Relaxed surfaces of ZnGeP2 (I-42d)

Miller indices refer to the conventional cell with roughly a = 5.4 Å, c = 10.7 Å. A slab's termination, or an adsorbate's site, needn't be the most stable one. Unless it was free, the lattice is the bulk crystal's, which may come from another functional.

A (110) slab (6 Ge, 12 P and 6 Zn atoms), relaxed in r2SCAN+rVV10:
24
Lattice="6.5835 0 0 -2.1052 6.2378 0 0 0 23.5676" pbc="T T F"
P 2.245 5.503 6.624
P -0.056 2.333 6.915
Ge 6.254 0.089 7.394
Zn 2.048 3.331 7.395
Zn 1.327 6.175 8.754
Ge -0.996 3.1 8.893
P -0.922 5.429 8.859
P 3.405 2.288 8.963
P 0.098 2.324 10.82
P 2.333 5.384 10.776
Zn -2.039 6.216 10.822
Ge 2.313 3.055 10.878
Zn -0.986 3.097 12.745
P -0.955 5.443 12.747
Ge 1.26 6.174 12.689
P 3.385 2.265 12.792
P 2.353 5.407 14.605
P 0.131 2.31 14.708
Ge -2.049 6.219 14.674
Zn 2.38 3.056 14.813
Zn 3.1 0.212 16.172
Ge 5.201 3.208 16.174
P -1.108 5.452 16.652
P 3.298 2.384 16.944

A (001) slab (12 Ge, 24 P and 12 Zn atoms), relaxed in r2SCAN+rVV10:
48
Lattice="5.4298 0 0 0 10.8597 0 0 0 29.9839" pbc="T T F"
P 3.533 1.929 6.906
P 1.865 3.43 6.888
Ge 5.422 2.685 8.224
Ge 0.667 8.735 8.423
Zn 2.994 0.347 8.5
Zn 2.427 4.988 8.491
P 1.265 6.757 9.504
P 4.144 9.474 9.586
P 1.227 1.309 9.677
P 4.187 4.073 9.668
Zn 2.685 2.717 10.94
Zn 2.699 8.131 10.89
Ge 5.411 5.48 11
Ge 5.364 10.847 11.038
P 4.009 1.345 12.338
P 1.336 4.106 12.306
P 4.026 6.802 12.313
P 1.338 9.491 12.302
Zn 5.398 2.722 13.641
Ge 2.687 5.433 13.651
Zn 5.401 8.152 13.659
Ge 2.667 10.851 13.664
P 1.322 1.357 14.992
P 4.024 4.073 14.987
P 1.343 6.787 14.992
P 4.024 9.501 14.997
Ge 2.667 2.724 16.32
Zn 5.401 5.422 16.325
Ge 2.687 8.142 16.333
Zn 5.398 10.853 16.343
P 4.009 1.37 17.646
P 1.338 4.084 17.682
P 4.026 6.772 17.671
P 1.336 9.469 17.678
Ge 5.364 2.727 18.946
Ge 5.411 8.095 18.984
Zn 2.685 10.858 19.044
Zn 2.699 5.444 19.094
P 1.227 1.406 20.307
P 4.187 9.501 20.316
P 4.144 4.101 20.398
P 1.265 6.817 20.48
Zn 2.994 2.367 21.484
Zn 2.427 8.586 21.493
Ge 0.667 4.839 21.561
Ge 5.422 0.029 21.76
P 3.533 0.786 23.078
P 1.865 10.145 23.096

A (102) slab (12 Ge, 24 P and 12 Zn atoms), relaxed in r2SCAN+rVV10:
48
Lattice="5.4298 0 0 0 15.2426 0 0 0 23.4942" pbc="T T F"
P 4.012 1.974 6.652
P 3.907 13.323 6.744
P 4.117 5.698 6.785
P 4.008 9.426 6.906
Zn 5.09 15.236 7.319
Ge 5.116 3.721 7.409
Zn 5.141 11.47 7.356
Ge 5.182 7.573 7.507
Zn 2.861 1.844 8.778
Zn 2.784 5.655 8.826
Ge 2.849 13.307 8.76
P 1.452 15.194 8.847
P 1.429 3.747 8.912
Ge 2.77 9.54 8.887
P 1.448 11.426 8.886
P 1.479 7.588 8.956
P 4.183 1.834 10.757
Ge 0.099 3.732 10.845
P 4.165 5.62 10.76
P 4.123 9.479 10.794
Zn 0.084 11.393 10.814
P 4.127 13.301 10.751
Ge 0.103 15.162 10.768
Zn 0.052 7.567 10.873
Zn 2.767 1.815 12.622
Ge 2.814 5.649 12.65
P 1.45 3.762 12.734
P 1.468 7.548 12.737
Ge 2.818 9.463 12.726
P 1.412 11.324 12.743
Zn 2.799 13.231 12.68
P 1.408 15.145 12.7
P 4.194 1.794 14.539
P 4.144 5.635 14.582
P 4.167 9.431 14.647
P 4.163 13.198 14.608
Ge 0.055 15.085 14.608
Zn 0.069 3.727 14.668
Zn 0.146 7.538 14.716
Ge 0.134 11.318 14.734
Ge 2.467 1.809 15.988
Ge 2.401 5.661 16.085
Zn 2.426 13.155 16.139
Zn 2.375 9.388 16.176
P 1.293 15.198 16.588
P 1.402 3.684 16.71
P 1.297 7.408 16.842
P 1.192 11.301 16.75

A (211) slab (10 Ge, 20 P and 10 Zn atoms), relaxed in r2SCAN+rVV10 with the first 14 atoms held:
40
Lattice="6.5835 0 0 -0.134 10.1139 0 0 0 25.4663" pbc="T T F"
P 2.13 2.166 10.809
Ge 3.158 7.928 11.114
P 0.961 8.644 11.392
Ge 2.105 4.313 11.706
P 6.491 5.018 12.011
Zn 1.053 0.699 12.298
P 5.422 1.426 12.612
Zn 6.45 7.199 12.89
P 4.235 7.936 13.177
Ge 5.397 3.585 13.482
P 3.2 4.301 13.76
Ge 4.21 10.084 14.074
P 2.147 0.675 14.379
Zn 3.158 6.47 14.666
Ge 4.489 3.709 7.017
P 2.156 3.577 7.156
P 0.847 0.089 7.686
P 6.304 6.585 8.138
Zn 2.793 9.643 8.22
Zn 1.728 5.536 8.392
Ge 1.057 2.234 8.703
P 5.415 2.869 9.005
Ge -0.037 8.563 9.242
Zn 5.489 5.127 9.823
P 4.383 9.371 9.76
P 3.213 5.772 10.233
Zn 4.345 1.5 10.523
P 0.965 7.224 14.854
Zn 2.187 2.833 15.332
P -0.042 3.606 15.577
Ge 0.93 9.266 15.909
P 5.41 0.031 16.19
Ge 0.005 5.803 16.353
Zn 4.993 2.33 16.721
P 4.437 6.497 16.711
Zn 3.852 8.651 17.242
Ge 3.004 5.042 17.631
P 2.958 2.827 17.667
P 1.699 8.598 18.083
P 1.224 6.401 18.316

A (100) slab (8 Ge, 16 P and 8 Zn atoms), relaxed in r2SCAN+rVV10:
32
Lattice="5.4298 0 0 0 10.696 0 0 0 24.7997" pbc="T T F"
P 0.951 8.595 6.944
P 4.79 7.005 7.023
Ge 2.783 7.861 8.347
Ge 0.445 5.252 8.369
Zn 0.3 10.217 8.487
Zn 2.183 3.411 8.66
P 1.298 1.382 9.568
P 4.169 4.161 9.618
P 3.944 9.402 9.672
P 1.494 6.67 9.864
Ge 2.661 0.079 11.011
Ge 5.345 2.695 10.991
Zn 0.015 8.077 10.992
Zn 2.832 5.341 11.162
P 3.993 1.399 12.346
P 1.332 4.021 12.393
P 1.382 9.369 12.407
P 4.152 6.747 12.454
Zn 5.313 10.689 13.638
Zn 2.7 2.729 13.808
Ge 0.054 5.427 13.789
Ge 2.8 8.043 13.809
P 1.221 1.322 14.936
P 4.201 4.054 15.128
P 1.417 6.73 15.232
P 3.976 9.509 15.181
Zn 0.532 8.759 16.14
Zn 2.415 4.869 16.313
Ge 2.27 10.6 16.43
Ge 5.361 2.513 16.453
P 3.355 1.657 17.776
P 1.764 3.247 17.856

A (101) slab (12 Ge, 24 P and 12 Zn atoms), relaxed in r2SCAN+rVV10 with the first 24 atoms held:
48
Lattice="6.5835 0 0 -2.1052 9.8933 0 0 0 29.0702" pbc="T T F"
Zn 4.344 1.014 11.206
Zn 0 5.96 11.206
P 3.267 3.014 11.812
P -1.078 7.961 11.812
Zn 1.053 2.504 12.417
Zn 3.292 7.45 12.417
P -0.042 4.489 13.04
P 2.197 9.436 13.04
Ge 4.344 3.994 13.627
Ge 0 8.94 13.627
P 1.011 1.01 14.233
P 3.25 5.957 14.233
Ge 5.397 0.537 14.838
Ge 1.053 5.484 14.838
P 4.319 2.515 15.425
P -0.025 7.462 15.425
Zn 2.105 2.027 16.048
Zn 4.344 6.974 16.048
P 1.028 4.027 16.653
P 3.267 8.974 16.653
Zn 5.397 3.517 17.259
Zn 1.053 8.464 17.259
P 2.063 0.556 17.882
P 4.302 5.503 17.882
P 1.496 6.21 7.256
P 2.028 4.161 7.999
Zn -0.669 6.688 7.969
P 4.502 8.51 8.074
Ge 2.365 7.816 8.839
Ge 0.238 3.257 9.195
P 1.26 9.885 9.209
P 5.362 4.948 9.403
Ge -0.889 9.356 9.894
Ge 3.198 4.536 10.068
P 0.036 1.442 10.538
P 2.208 6.481 10.709
Ge 6.493 0.052 18.485
Ge 2.123 4.955 18.487
P 5.293 1.976 19.051
P 0.937 6.93 19.095
Ge 3.218 1.116 19.828
Ge -1.296 6.541 19.761
P 2.07 3.26 20.251
Zn 2.124 8.524 20.272
P 4.427 8.646 20.423
Zn -0.257 3.403 20.56
Zn 3.634 4.385 21.368
P -0.986 5.298 21.73

A (213) slab (24 Ge, 48 P and 24 Zn atoms), relaxed in r2SCAN+rVV10 with the first 36 atoms held:
96
Lattice="12.1415 0 0 -2.4283 12.9411 0 0 0 26.2405" pbc="T T F"
P -0.589 5.542 10.984
P -1.803 12.013 10.984
Zn 9.713 4.101 11.242
Zn 8.499 10.571 11.242
P 1.83 2.664 11.508
P 0.616 9.135 11.508
Zn 0 1.207 11.744
Zn -1.214 7.678 11.744
P 3.017 6.236 12.003
P 1.803 12.707 12.003
Ge 1.214 4.784 12.246
Ge 0 11.255 12.246
P 5.455 3.327 12.482
P 4.24 9.798 12.482
Ge 3.642 1.891 12.748
Ge 2.428 8.361 12.748
P 7.91 0.439 12.991
P 6.696 6.909 12.991
Zn 4.857 5.468 13.249
Zn 3.642 11.938 13.249
P 9.115 4.031 13.515
P 7.901 10.502 13.515
Zn 7.285 2.574 13.751
Zn 6.071 9.045 13.751
P 11.516 1.133 14.01
P 10.302 7.603 14.01
Ge 8.499 6.151 14.253
Ge 7.285 12.622 14.253
P 0.598 4.694 14.489
P -0.616 11.165 14.489
Ge 10.927 3.258 14.755
Ge 9.713 9.728 14.755
P 3.054 1.806 14.998
P 1.84 8.276 14.998
Zn 1.214 0.364 15.256
Zn 0 6.835 15.256
P 9.768 2.861 6.655
P 0.097 0.029 7.401
P -1.068 6.438 7.519
Zn 8.125 2.021 7.843
P -0.272 9.95 7.941
P 1.053 3.436 7.967
Zn 9.448 4.775 8.003
Ge 11.33 2.096 8.218
P 3.439 10.215 8.443
Zn 8.109 11.883 8.395
P 4.695 3.825 8.495
Ge 10.511 8.335 8.659
Ge 0.511 5.447 8.985
Zn 4.455 6.021 9.048
Ge -0.782 12.024 8.963
Zn 3.065 12.335 9.072
P 5.905 7.815 9.234
Zn 2.824 2.75 9.372
Zn 1.606 9.141 9.372
P 6.883 1.244 9.546
P 3.527 0.352 9.694
P 2.389 6.769 9.733
P 7.983 4.839 9.909
P 6.661 11.302 10.025
Ge 4.866 9.692 10.131
Ge 6.106 3.398 10.181
P 10.444 1.988 10.448
P 9.151 8.452 10.493
Ge 7.383 6.928 10.711
Ge 8.679 0.524 10.793
P 4.149 5.415 15.377
P 3.054 11.896 15.476
Zn 2.374 3.902 15.75
Zn 1.224 10.448 15.79
P 5.359 9.096 16.02
P 6.56 2.586 16.058
Ge 3.698 7.509 16.211
Ge 4.848 1.029 16.254
P 7.848 6.055 16.524
P 6.577 12.454 16.487
Ge 5.893 4.737 16.726
Zn 8.545 1.745 16.804
Zn 7.328 8.287 16.809
P 10.368 3.125 17.027
P 9.236 9.57 17.032
Ge 4.643 11.133 17.137
Zn 9.935 5.354 17.345
Zn 8.639 11.769 17.288
P 0.584 0.371 17.613
P -0.539 6.933 17.636
P 1.586 3.68 18.019
P 0.743 10.328 18.144
Ge 1.39 5.889 18.199
Ge 0.167 12.475 18.251
P 4.409 0.934 18.543
P 3.47 6.863 18.521
Zn 3.729 3.164 18.628
Ge -0.252 2.354 18.713
Ge -1.215 9.053 18.689
P 4.932 5.18 18.837
